Relaxed structures from a DFT study of N on O's site in amorphous InGaZnO4 (cooled at 270 K/ps)

They can include metastable forms and reference structures, such as a clean host or a free molecule. Learned potentials proposed many of the starting structures, and made any amorphous part.

A periodic cell (Ga24In24NO95Zn24, charge +1), relaxed in r2SCAN:
168
Lattice="12.9558 0 0 0 12.9558 0 0 0 12.9558" pbc="T T T"
O 4.509 4.396 0.166
Ga 10.175 5.191 0.394
Zn 4.603 11.927 0.362
O 9.317 6.799 0.479
Zn 4.467 2.22 0.666
Zn 7.586 3.409 0.75
Ga 1.985 10.78 0.834
O 5.982 10.564 0.946
O 9.471 3.61 1.046
Ga 5.214 5.994 0.973
O 10.284 1.019 1.134
O 7.767 12.769 1.057
O 2.558 1.535 1.242
O 11.71 4.76 1.323
O 3.665 6.989 1.343
Zn 12.582 0.054 1.386
In 0.488 5.91 1.431
O 12.333 7.897 1.441
O 9.745 9.806 1.367
O 1.792 4.298 1.488
O 4.882 0.342 1.668
O 12.618 2.007 1.685
O 0.506 11.322 1.715
O 6.196 2.604 1.826
In 11.817 10.078 1.789
Ga 11.007 2.957 1.873
Zn 9.643 7.957 1.901
O 3.286 10.318 2.019
N 10.668 12.766 2.006
Ga 1.333 2.64 2.097
Zn 9.09 11.586 2.06
Ga 6.58 0.77 2.19
O 6.161 5.413 2.437
Zn 3.754 8.402 2.636
Ga 6.108 10.298 2.809
Zn 3.339 0.678 2.933
O 5.692 8.546 2.942
Ga 5.719 3.783 3.255
O 7.825 10.799 3.288
O 1 6.39 3.401
O 10.217 7.165 3.472
O 10.523 2.599 3.593
Zn 10.73 0.672 3.741
O 3.953 3.991 3.651
Zn 6.17 6.882 3.771
In 12.265 7.533 3.776
O 12.19 9.621 3.783
Ga 3.22 10.848 3.838
O 7.226 0.634 3.892
O 1.602 2.179 3.874
Zn 2.749 5.581 3.852
O 5.024 11.362 3.902
O 2.235 12.354 4.035
O 4.441 1.535 4.342
O 3.015 9.113 4.397
O 7.12 3.457 4.452
O 4.373 6.595 4.676
Ga 3.096 2.792 4.91
Ga 8.334 11.263 4.964
Ga 7.996 1.871 5.064
O 7.53 6.669 5.057
O 9.441 12.803 5.135
Zn 11.206 3.156 5.241
In 9.329 7.707 5.287
In 5.497 12.948 5.269
In 1.107 0.563 5.37
O 11.967 0.893 5.404
O 9.338 9.825 5.525
O 2.401 4.529 5.605
Ga 4.023 8.191 5.626
In 8.148 4.763 5.687
Zn 12.299 9.713 5.666
O 11.538 7.764 5.839
O 9.345 2.812 6.04
O 7.041 11.604 6.233
O 12.193 4.36 6.27
O 5.372 9.224 6.344
O 2.457 1.748 6.384
Zn 4.038 5.525 6.378
O 9.785 5.852 6.4
Ga 10.794 12.827 6.42
O 6.855 1.388 6.503
Ga 1.02 4.601 6.829
O 11.41 11.162 6.821
O 4.222 12.314 6.795
Ga 11.584 6.157 6.886
O 3.19 7.209 6.941
O 0.824 9.563 6.903
O 0.403 6.275 7.429
O 8.463 8.16 7.471
Ga 6.631 8.456 7.491
O 0.924 12.613 7.481
O 4.872 4.378 7.637
O 7.469 4.59 7.622
In 9.767 9.884 7.574
In 7.734 12.753 7.779
O 9.808 0.543 7.899
Zn 10.277 2.499 7.899
In 1.567 7.957 7.903
In 4.727 10.681 7.912
In 6.259 2.697 8.031
In 2.996 0.564 8.068
O 5.665 7.053 8.128
Zn 8.808 6.223 8.196
O 1.764 3.781 8.267
In 0.005 10.728 8.382
O 12.123 2.157 8.642
Ga 0.05 0.598 8.832
O 10.727 6.414 8.773
O 11.351 9.305 8.751
O 3.327 9.39 8.796
O 6.378 9.731 8.849
O 4.369 1.986 8.906
Ga 6.267 5.434 8.881
O 8.812 11.191 8.957
O 9.716 3.703 9.243
O 7.031 0.951 9.295
In 3.582 3.989 9.251
O 3.959 12.077 9.523
In 4.207 7.619 9.595
O 11.93 12.249 9.66
O 1.609 1.049 9.779
O 7.723 6.252 9.803
O 2.103 7.157 9.754
In 0.714 3.091 9.929
O 6.459 3.65 9.922
Ga 10.938 7.949 9.868
Ga 10.867 4.945 9.956
In 9.922 12.711 10
O 4.749 5.626 10.142
Zn 7.853 9.748 10.063
O 12.626 4.826 10.214
O 0.973 10.488 10.209
In 5.239 0.688 10.445
Ga 0.983 6.05 10.684
In 2.991 10.486 10.666
In 8.386 3.42 10.848
O 2.252 4.477 10.838
O 12.379 7.36 10.803
O 9.413 8.436 10.792
O 10.234 1.415 11.279
Zn 12.702 11.389 11.391
Zn 5.584 4.478 11.521
O 9.925 5.041 11.514
O 4.209 8.806 11.452
O 3.996 1.733 11.798
In 8.042 6.702 11.781
O 5.804 12.178 11.763
O 0.615 2.572 11.948
O 9.025 12.003 11.864
Zn 11.959 1.605 12.031
O 7.564 9.755 11.972
In 2.028 0.945 12.073
O 7.733 1.989 12.24
O 7.356 4.707 12.295
Zn 9.673 9.774 12.299
In 12.929 8.405 12.418
O 11.664 10.094 12.436
O 0.088 12.951 12.413
O 1.35 6.527 12.517
O 2.831 11.838 12.464
Ga 7.247 11.495 12.605
Ga 9.027 0.787 12.704
Zn 2.578 4.374 12.699
Zn 2.997 7.794 12.678
Zn 5.821 8.981 12.694
O 1.777 9.328 12.694
O 6.187 7.117 12.801

A periodic cell (Ga24In24NO95Zn24, charge +1), relaxed in HSE06:
168
Lattice="12.9558 0 0 0 12.9558 0 0 0 12.9558" pbc="T T T"
O 4.445 4.39 0.157
Ga 10.153 5.24 0.423
Zn 4.627 11.943 0.352
O 9.295 6.851 0.47
Zn 4.464 2.212 0.67
Zn 7.596 3.418 0.727
Ga 1.979 10.769 0.843
Ga 5.174 5.99 0.943
O 5.988 10.583 0.948
O 7.763 12.8 1.038
O 2.558 1.506 1.226
O 9.419 3.736 1.181
O 10.147 1.123 1.257
O 11.708 4.771 1.285
O 3.659 7.008 1.348
Zn 12.498 12.94 1.336
In 0.491 5.888 1.405
O 12.332 7.869 1.423
O 9.784 9.826 1.392
O 12.568 2.022 1.468
O 1.754 4.257 1.465
O 4.895 0.351 1.667
O 0.473 11.29 1.702
O 6.199 2.616 1.815
In 11.854 9.982 1.801
Ga 10.971 2.979 1.863
Zn 9.586 7.978 1.927
Ga 1.288 2.589 2.034
O 3.265 10.312 2.039
Zn 9.101 11.62 2.046
N 10.626 12.871 1.993
Ga 6.592 0.786 2.182
O 6.116 5.43 2.415
Zn 3.778 8.414 2.647
Ga 6.122 10.318 2.806
Zn 3.33 0.656 2.92
O 5.713 8.569 2.959
Ga 5.702 3.803 3.227
O 7.837 10.822 3.286
O 0.965 6.356 3.378
O 10.198 7.179 3.48
O 10.656 2.608 3.601
O 3.94 3.973 3.651
Zn 10.749 0.676 3.781
O 1.557 2.14 3.817
Zn 2.728 5.56 3.822
Zn 6.167 6.883 3.76
In 12.244 7.483 3.777
O 12.222 9.557 3.79
O 7.228 0.674 3.89
Ga 3.233 10.836 3.854
O 5.03 11.367 3.903
O 2.228 12.325 4.035
O 4.411 1.506 4.342
O 3.044 9.112 4.43
O 7.073 3.507 4.461
O 4.358 6.592 4.665
Ga 3.053 2.76 4.863
Ga 8.347 11.245 4.97
Ga 7.929 1.93 5.064
O 7.533 6.674 5.05
O 9.483 12.74 5.135
Zn 11.159 3.236 5.251
In 9.329 7.692 5.307
In 5.5 12.949 5.265
In 1.104 0.52 5.357
O 11.992 0.814 5.416
O 2.361 4.507 5.575
Ga 4.05 8.176 5.642
O 9.302 9.79 5.567
In 8.113 4.785 5.712
Zn 12.312 9.67 5.677
O 11.535 7.728 5.836
O 9.31 2.834 6.009
O 7.06 11.641 6.224
O 2.425 1.731 6.348
O 12.164 4.369 6.319
Zn 3.996 5.485 6.327
O 9.767 5.852 6.416
O 5.385 9.21 6.372
Ga 10.809 12.78 6.428
O 6.833 1.404 6.5
Ga 1.002 4.593 6.818
O 11.418 11.115 6.834
O 4.233 12.316 6.793
Ga 11.572 6.158 6.921
O 0.828 9.53 6.926
O 3.247 7.191 6.978
O 0.412 6.272 7.417
O 8.472 8.154 7.526
Ga 6.653 8.505 7.536
O 0.943 12.581 7.48
O 4.869 4.404 7.622
O 7.446 4.574 7.635
In 9.774 9.876 7.6
In 7.76 12.764 7.774
O 9.831 0.547 7.897
Zn 10.304 2.49 7.929
In 1.589 7.926 7.882
In 4.724 10.692 7.911
In 2.988 0.562 8.035
In 6.222 2.689 8.025
O 1.761 3.771 8.238
Zn 8.807 6.221 8.221
O 5.742 7.124 8.271
In 0.014 10.694 8.391
O 12.157 2.134 8.644
Ga 0.076 0.572 8.825
O 10.734 6.387 8.793
O 11.349 9.278 8.763
O 3.36 9.389 8.8
O 6.434 9.856 8.811
O 4.333 1.992 8.877
Ga 6.25 5.428 8.888
O 8.871 11.233 8.959
O 6.972 0.941 9.244
In 3.574 3.997 9.209
O 9.74 3.683 9.277
O 3.942 12.078 9.513
In 4.177 7.612 9.617
O 11.962 12.22 9.635
O 1.625 1.042 9.757
O 2.072 7.187 9.756
In 0.738 3.077 9.904
O 6.383 3.629 9.917
O 7.78 6.066 9.863
Ga 10.917 7.934 9.881
Ga 10.876 4.934 10
In 9.996 12.743 10.019
O 4.726 5.625 10.123
Zn 7.864 9.854 10.079
O 0.99 10.479 10.209
O 12.63 4.787 10.252
In 5.222 0.672 10.405
In 2.998 10.482 10.65
Ga 0.981 6.042 10.68
In 8.312 3.587 10.802
O 2.264 4.514 10.777
O 12.342 7.325 10.819
O 9.383 8.42 10.788
O 10.444 1.347 11.363
Zn 12.714 11.384 11.392
Zn 5.516 4.473 11.519
O 9.92 5.043 11.549
O 4.191 8.816 11.454
O 5.813 12.195 11.744
O 4.03 1.705 11.791
In 8.001 6.72 11.8
O 9.018 12.076 11.836
O 0.823 2.6 11.936
In 2.092 0.89 12.044
O 7.59 9.81 11.985
Zn 12.121 1.7 12.197
O 7.866 2.077 12.185
O 7.282 4.746 12.313
Zn 9.681 9.735 12.317
In 12.923 8.384 12.402
O 11.666 10.073 12.422
O 0.166 12.942 12.407
O 1.328 6.53 12.507
O 2.854 11.798 12.468
Zn 2.491 4.221 12.643
Ga 7.266 11.556 12.595
Ga 9.108 0.846 12.67
Zn 2.971 7.796 12.687
Zn 5.822 9.02 12.687
O 1.744 9.317 12.722
O 6.159 7.147 12.795

A periodic cell (Ga24In24NO95Zn24, net moment 1 μB), relaxed in r2SCAN:
168
Lattice="12.9558 0 0 0 12.9558 0 0 0 12.9558" pbc="T T T"
O 4.528 4.414 0.145
Zn 4.611 11.936 0.35
Ga 10.154 5.151 0.395
O 9.426 6.823 0.358
O 10.571 1.337 0.685
Zn 4.458 2.19 0.67
Zn 7.562 3.466 0.754
Ga 1.979 10.79 0.821
O 6.009 10.599 0.949
Ga 5.23 6.009 0.951
O 7.878 12.806 1.094
O 11.726 4.636 1.219
Zn 12.422 0.113 1.336
O 2.557 1.523 1.259
O 9.341 3.794 1.315
O 3.674 6.986 1.329
In 0.447 5.841 1.431
O 9.707 9.729 1.355
O 1.803 4.267 1.508
O 12.266 7.822 1.478
O 0.506 11.388 1.629
O 4.902 0.328 1.68
O 6.169 2.605 1.814
Ga 10.936 2.88 1.828
Zn 9.798 7.879 1.859
In 11.767 10.215 1.877
O 12.621 1.956 1.984
O 3.273 10.306 2.015
Zn 9.061 11.51 2.102
Ga 6.606 0.781 2.176
Ga 1.339 2.615 2.151
O 6.163 5.419 2.421
N 10.847 12.196 2.427
Zn 3.728 8.391 2.632
Ga 6.071 10.299 2.81
O 5.663 8.546 2.935
Zn 3.348 0.672 2.954
Ga 5.744 3.785 3.249
O 7.774 10.778 3.322
O 1.011 6.347 3.389
O 10.257 7.118 3.484
O 10.414 2.482 3.574
Zn 10.796 0.621 3.709
O 3.991 3.996 3.692
Zn 6.167 6.887 3.76
In 12.303 7.522 3.78
O 12.317 9.593 3.792
Ga 3.19 10.838 3.833
O 7.219 0.62 3.885
O 1.676 2.176 3.923
Zn 2.758 5.56 3.856
O 4.991 11.351 3.915
O 2.229 12.352 4.057
O 4.458 1.524 4.359
O 7.147 3.435 4.43
O 2.993 9.102 4.395
O 4.378 6.6 4.681
Ga 8.053 1.844 5.035
Ga 3.144 2.793 4.952
O 7.546 6.658 5.023
Ga 8.33 11.27 4.971
Zn 11.195 3.103 5.193
O 9.4 12.837 5.167
In 9.335 7.705 5.269
In 5.506 12.936 5.271
In 1.12 0.587 5.385
O 11.975 0.922 5.423
O 9.359 9.832 5.497
O 2.412 4.526 5.623
Ga 4.015 8.197 5.624
In 8.164 4.75 5.66
Zn 12.314 9.714 5.672
O 11.538 7.772 5.844
O 9.356 2.827 6.037
O 12.195 4.351 6.199
O 7.032 11.588 6.243
O 2.484 1.75 6.421
Zn 4.038 5.54 6.388
O 9.785 5.852 6.4
O 5.364 9.222 6.353
Ga 10.789 12.843 6.411
O 6.872 1.397 6.483
Ga 1.007 4.578 6.821
O 11.412 11.174 6.804
O 4.243 12.323 6.824
Ga 11.582 6.149 6.864
O 3.168 7.217 6.93
O 0.825 9.562 6.928
O 0.396 6.26 7.414
O 8.457 8.161 7.442
Ga 6.626 8.44 7.494
O 0.925 12.63 7.498
O 4.845 4.367 7.641
O 7.43 4.606 7.578
In 9.769 9.879 7.552
In 7.734 12.778 7.756
O 9.804 0.562 7.877
Zn 10.287 2.517 7.9
In 1.554 7.945 7.916
In 4.735 10.679 7.93
In 6.245 2.697 8.012
In 2.992 0.558 8.097
O 5.637 7.039 8.105
Zn 8.82 6.182 8.188
O 1.736 3.783 8.283
In 12.954 10.749 8.385
O 12.13 2.181 8.629
O 10.733 6.442 8.78
O 11.345 9.329 8.753
O 3.325 9.389 8.809
Ga 0.038 0.615 8.851
O 4.359 1.997 8.924
Ga 6.265 5.431 8.871
O 6.36 9.689 8.875
O 8.796 11.189 8.921
O 9.676 3.814 9.128
O 7.004 0.952 9.279
In 3.556 3.996 9.258
O 3.965 12.073 9.544
In 4.217 7.625 9.608
O 11.909 12.258 9.645
O 1.596 1.063 9.8
O 7.709 6.294 9.773
O 2.11 7.143 9.76
O 6.492 3.648 9.9
Ga 10.866 4.95 9.942
Ga 10.952 7.968 9.872
In 0.691 3.103 9.964
In 9.894 12.718 9.958
O 4.753 5.621 10.141
Zn 7.868 9.751 10.051
O 12.629 4.864 10.184
O 0.964 10.525 10.21
In 5.221 0.706 10.457
Ga 0.973 6.07 10.713
In 2.974 10.486 10.676
In 8.433 3.349 10.809
O 12.386 7.399 10.834
O 9.401 8.436 10.768
O 2.24 4.472 10.864
O 10.091 1.545 11.018
Zn 12.667 11.386 11.404
Zn 5.605 4.446 11.5
O 9.958 4.863 11.524
O 4.215 8.814 11.465
O 3.948 1.732 11.809
In 8.033 6.695 11.761
O 5.849 12.248 11.799
O 9.052 12.089 11.854
Zn 11.804 1.659 12.034
O 0.519 2.581 11.972
O 7.584 9.815 11.96
In 1.954 0.957 12.099
O 7.705 2.025 12.285
O 7.37 4.722 12.252
Zn 9.669 9.685 12.33
O 0.009 0.029 12.373
O 1.337 6.519 12.544
In 12.887 8.404 12.506
O 11.64 10.095 12.457
O 2.839 11.845 12.456
Ga 7.309 11.557 12.606
Ga 9.077 0.88 12.658
Zn 2.595 4.378 12.722
Zn 2.982 7.8 12.683
Zn 5.85 9.022 12.69
O 1.76 9.323 12.689
O 6.217 7.155 12.812

A periodic cell (Ga24In24NO95Zn24, net moment 1 μB), relaxed in HSE06:
168
Lattice="12.9558 0 0 0 12.9558 0 0 0 12.9558" pbc="T T T"
O 4.522 4.439 0.141
O 9.419 6.804 0.349
Zn 4.617 11.958 0.346
Ga 10.149 5.135 0.389
O 10.583 1.345 0.669
Zn 4.458 2.17 0.671
Zn 7.579 3.458 0.745
Ga 1.98 10.778 0.825
Ga 5.225 6.028 0.944
O 6.005 10.61 0.951
O 7.879 12.818 1.088
O 11.724 4.625 1.199
Zn 12.46 0.111 1.346
O 2.565 1.516 1.254
O 9.345 3.796 1.329
O 3.684 7.013 1.326
In 0.434 5.822 1.425
O 9.725 9.726 1.359
O 1.794 4.261 1.499
O 12.253 7.788 1.469
O 0.509 11.371 1.636
O 4.917 0.337 1.691
O 6.175 2.616 1.814
Ga 10.947 2.873 1.814
Zn 9.807 7.866 1.84
In 11.767 10.225 1.881
O 12.637 1.958 1.963
O 3.263 10.307 2.031
Ga 1.351 2.609 2.142
Zn 9.053 11.503 2.09
Ga 6.619 0.793 2.18
O 6.142 5.441 2.419
N 10.849 12.199 2.415
Zn 3.742 8.406 2.644
Ga 6.072 10.316 2.81
Zn 3.348 0.669 2.966
O 5.67 8.566 2.956
Ga 5.735 3.81 3.233
O 7.771 10.795 3.328
O 0.987 6.335 3.375
O 10.255 7.128 3.481
O 10.442 2.489 3.558
Zn 10.766 0.623 3.721
O 3.991 3.989 3.707
Zn 6.167 6.899 3.766
In 12.293 7.515 3.76
O 12.31 9.575 3.781
Ga 3.192 10.838 3.845
O 7.23 0.661 3.892
O 1.687 2.158 3.91
Zn 2.741 5.549 3.857
O 4.99 11.362 3.919
O 2.226 12.342 4.074
O 4.453 1.508 4.381
O 7.115 3.491 4.443
O 3.004 9.11 4.418
O 4.367 6.606 4.685
Ga 3.139 2.778 4.949
Ga 7.988 1.911 5.041
O 7.56 6.668 5.017
Ga 8.343 11.252 4.978
O 9.445 12.772 5.149
Zn 11.172 3.117 5.183
In 9.344 7.698 5.261
In 5.51 12.933 5.278
In 1.12 0.578 5.384
O 11.99 0.892 5.428
O 9.339 9.801 5.523
O 2.395 4.513 5.619
Ga 4.021 8.196 5.637
In 8.148 4.777 5.686
Zn 12.325 9.691 5.669
O 11.545 7.751 5.823
O 9.33 2.842 6.017
O 12.181 4.351 6.199
O 7.05 11.624 6.234
O 2.469 1.74 6.416
Zn 4.015 5.526 6.375
O 9.777 5.868 6.407
O 5.36 9.221 6.375
Ga 10.806 12.809 6.403
O 6.855 1.424 6.492
Ga 0.991 4.566 6.816
O 11.42 11.144 6.81
O 4.263 12.331 6.841
Ga 11.577 6.146 6.856
O 3.188 7.215 6.949
O 0.819 9.534 6.948
O 0.39 6.251 7.399
O 8.448 8.172 7.476
Ga 6.625 8.472 7.527
O 0.934 12.61 7.496
O 4.84 4.381 7.647
O 7.415 4.621 7.588
In 9.776 9.868 7.562
In 7.745 12.798 7.747
O 9.813 0.55 7.857
Zn 10.297 2.494 7.921
In 1.551 7.914 7.9
In 4.724 10.684 7.937
In 6.22 2.704 8.024
In 2.993 0.562 8.087
Zn 8.814 6.22 8.202
O 5.657 7.08 8.179
O 1.731 3.788 8.277
In 0.004 10.73 8.388
O 12.149 2.162 8.624
Ga 0.057 0.598 8.844
O 10.73 6.436 8.794
O 11.343 9.316 8.76
O 3.34 9.39 8.82
O 4.339 2.009 8.924
Ga 6.259 5.44 8.883
O 6.38 9.763 8.858
O 8.818 11.204 8.905
O 9.681 3.792 9.142
O 6.957 0.942 9.247
In 3.544 4.003 9.246
O 3.953 12.076 9.542
In 4.185 7.619 9.619
O 11.928 12.243 9.635
O 1.607 1.062 9.782
O 7.722 6.253 9.805
O 2.086 7.143 9.751
In 0.692 3.098 9.948
O 6.481 3.651 9.898
Ga 10.863 4.942 9.945
Ga 10.947 7.963 9.885
In 9.924 12.697 9.945
O 4.733 5.618 10.135
Zn 7.871 9.794 10.056
O 12.626 4.853 10.177
O 0.979 10.523 10.202
In 5.202 0.693 10.438
Ga 0.962 6.063 10.714
In 2.977 10.491 10.665
In 8.413 3.393 10.801
O 2.234 4.472 10.848
O 9.4 8.448 10.775
O 12.37 7.388 10.856
O 10.132 1.499 10.996
Zn 12.688 11.372 11.408
Zn 5.601 4.471 11.5
O 9.962 4.839 11.524
O 4.194 8.817 11.462
O 3.952 1.7 11.811
In 8.022 6.698 11.775
O 9.052 12.09 11.844
O 5.853 12.274 11.799
O 0.539 2.558 11.938
Zn 11.829 1.631 12.034
O 7.577 9.842 11.96
In 1.964 0.953 12.088
O 7.755 2.046 12.261
O 7.362 4.73 12.258
Zn 9.672 9.704 12.331
O 0.048 0.012 12.377
O 1.332 6.498 12.544
In 12.869 8.39 12.52
O 11.651 10.089 12.464
O 2.844 11.82 12.458
Ga 9.111 0.888 12.62
Ga 7.307 11.583 12.604
Zn 2.595 4.4 12.713
Zn 2.96 7.807 12.689
Zn 5.848 9.039 12.676
O 1.726 9.308 12.716
O 6.219 7.169 12.807

A periodic cell (Ga24In24NO95Zn24, charge -1), relaxed in r2SCAN:
168
Lattice="12.9558 0 0 0 12.9558 0 0 0 12.9558" pbc="T T T"
O 4.551 4.393 0.151
O 9.444 6.881 0.348
Zn 4.555 11.952 0.338
Ga 10.129 5.192 0.427
O 10.47 1.559 0.574
Zn 4.407 2.17 0.671
Zn 7.552 3.494 0.742
Ga 1.943 10.566 0.713
Ga 5.299 5.982 0.943
O 0.138 10.536 0.887
O 5.954 10.601 0.954
O 7.852 12.842 1.069
Zn 11.96 0.212 1.169
O 11.694 4.621 1.233
O 2.477 1.434 1.254
O 3.753 6.96 1.341
O 9.974 9.785 1.323
O 9.263 3.923 1.427
In 0.461 5.772 1.405
O 1.804 4.177 1.538
O 12.272 7.628 1.488
O 4.876 0.333 1.669
O 6.165 2.602 1.812
Zn 10.099 7.897 1.782
Ga 10.861 2.956 1.873
O 12.512 1.951 2.028
O 3.115 10.209 2.037
Zn 9.139 11.593 2.041
Ga 1.26 2.536 2.137
Ga 6.582 0.785 2.175
O 6.202 5.404 2.435
In 11.762 10.4 2.454
N 10.899 12.252 2.499
Zn 3.756 8.333 2.667
Ga 6.098 10.293 2.807
Zn 3.295 0.616 2.939
O 5.69 8.542 2.981
O 7.821 10.797 3.25
Ga 5.81 3.772 3.268
O 1.072 6.266 3.374
O 10.345 7.199 3.502
O 10.362 2.518 3.624
O 4.058 3.944 3.74
Zn 10.883 0.677 3.751
Zn 2.798 5.476 3.814
Zn 6.209 6.866 3.776
In 12.397 7.409 3.849
Ga 3.148 10.779 3.843
O 7.212 0.604 3.871
O 1.675 2.111 3.907
O 12.73 9.461 3.947
O 4.947 11.323 3.872
O 2.105 12.259 3.989
O 4.41 1.421 4.348
O 3.018 9.049 4.426
O 7.196 3.419 4.456
O 4.404 6.565 4.681
Ga 3.146 2.735 4.941
Ga 8.373 11.261 4.919
Ga 8.088 1.809 5.038
O 7.594 6.611 5.036
Zn 11.177 3.131 5.241
O 9.375 12.859 5.206
In 9.362 7.685 5.272
In 5.516 12.88 5.257
In 1.114 0.556 5.386
O 9.423 9.826 5.447
O 11.983 0.964 5.489
O 2.39 4.477 5.589
Ga 4.035 8.142 5.65
In 8.197 4.717 5.761
Zn 12.409 9.612 5.806
O 11.556 7.756 5.89
O 9.368 2.81 6.089
O 12.171 4.404 6.218
O 7.051 11.515 6.188
O 2.494 1.701 6.412
Zn 4.019 5.468 6.352
O 5.354 9.207 6.373
Ga 10.788 12.849 6.426
O 6.868 1.325 6.451
O 9.767 5.901 6.545
Ga 0.997 4.577 6.804
O 11.449 11.175 6.781
O 4.24 12.278 6.819
Ga 11.585 6.195 7.008
O 3.217 7.158 6.971
O 0.931 9.566 7.019
O 0.44 6.271 7.412
O 8.464 8.227 7.43
Ga 6.631 8.456 7.496
In 9.832 9.874 7.53
O 0.925 12.629 7.498
O 4.81 4.318 7.621
O 7.369 4.38 7.581
In 7.736 12.716 7.711
O 9.787 0.559 7.884
Zn 10.28 2.53 7.961
In 6.203 2.599 7.996
In 1.614 7.914 7.978
In 4.709 10.655 7.963
In 2.969 0.507 8.102
O 5.733 7 8.108
O 1.725 3.751 8.243
Zn 8.935 6.433 8.319
In 0.017 10.762 8.421
O 12.132 2.196 8.637
O 11.415 9.287 8.7
Ga 0.029 0.627 8.848
Ga 6.298 5.338 8.823
O 3.336 9.318 8.829
O 4.325 1.944 8.915
O 10.839 6.588 8.896
O 6.351 9.679 8.895
O 8.812 11.149 8.897
O 9.741 3.897 9.139
O 6.94 0.842 9.236
In 3.547 3.969 9.236
In 4.278 7.568 9.601
O 3.93 12.013 9.555
O 11.881 12.283 9.61
O 1.577 1.043 9.816
O 7.76 6.104 9.765
O 2.146 7.094 9.814
O 6.444 3.554 9.91
In 9.867 12.7 9.94
In 0.709 3.117 9.96
Ga 10.894 5.06 9.99
O 4.795 5.584 10.112
Zn 7.879 9.727 10.05
O 12.66 4.882 10.217
Ga 11.075 8.238 10.155
O 0.983 10.649 10.234
In 5.179 0.67 10.451
O 9.262 8.334 10.691
In 2.962 10.382 10.704
In 8.42 3.443 10.759
O 2.288 4.352 10.848
Ga 0.951 6.114 10.802
O 10.023 1.57 10.93
O 12.428 7.373 11.089
O 4.316 8.752 11.438
Zn 12.554 11.37 11.405
Zn 5.594 4.396 11.486
O 9.971 4.862 11.562
O 11.376 9.797 11.565
In 8.051 6.708 11.736
O 3.899 1.629 11.836
O 5.804 12.217 11.795
O 9.007 12.155 11.839
Zn 11.716 1.76 11.921
O 0.468 2.543 11.957
O 7.609 9.856 11.994
In 1.871 0.905 12.114
O 7.65 2.1 12.236
O 7.35 4.76 12.244
Zn 9.592 9.671 12.346
O 12.817 0.006 12.407
O 1.879 9.155 12.458
O 2.767 11.785 12.502
Ga 9.007 0.954 12.585
O 1.543 6.282 12.588
Zn 3.057 7.655 12.632
Ga 7.282 11.595 12.615
Zn 2.608 4.428 12.732
In 12.797 8.65 12.69
Zn 5.866 9.022 12.702
O 6.271 7.167 12.834
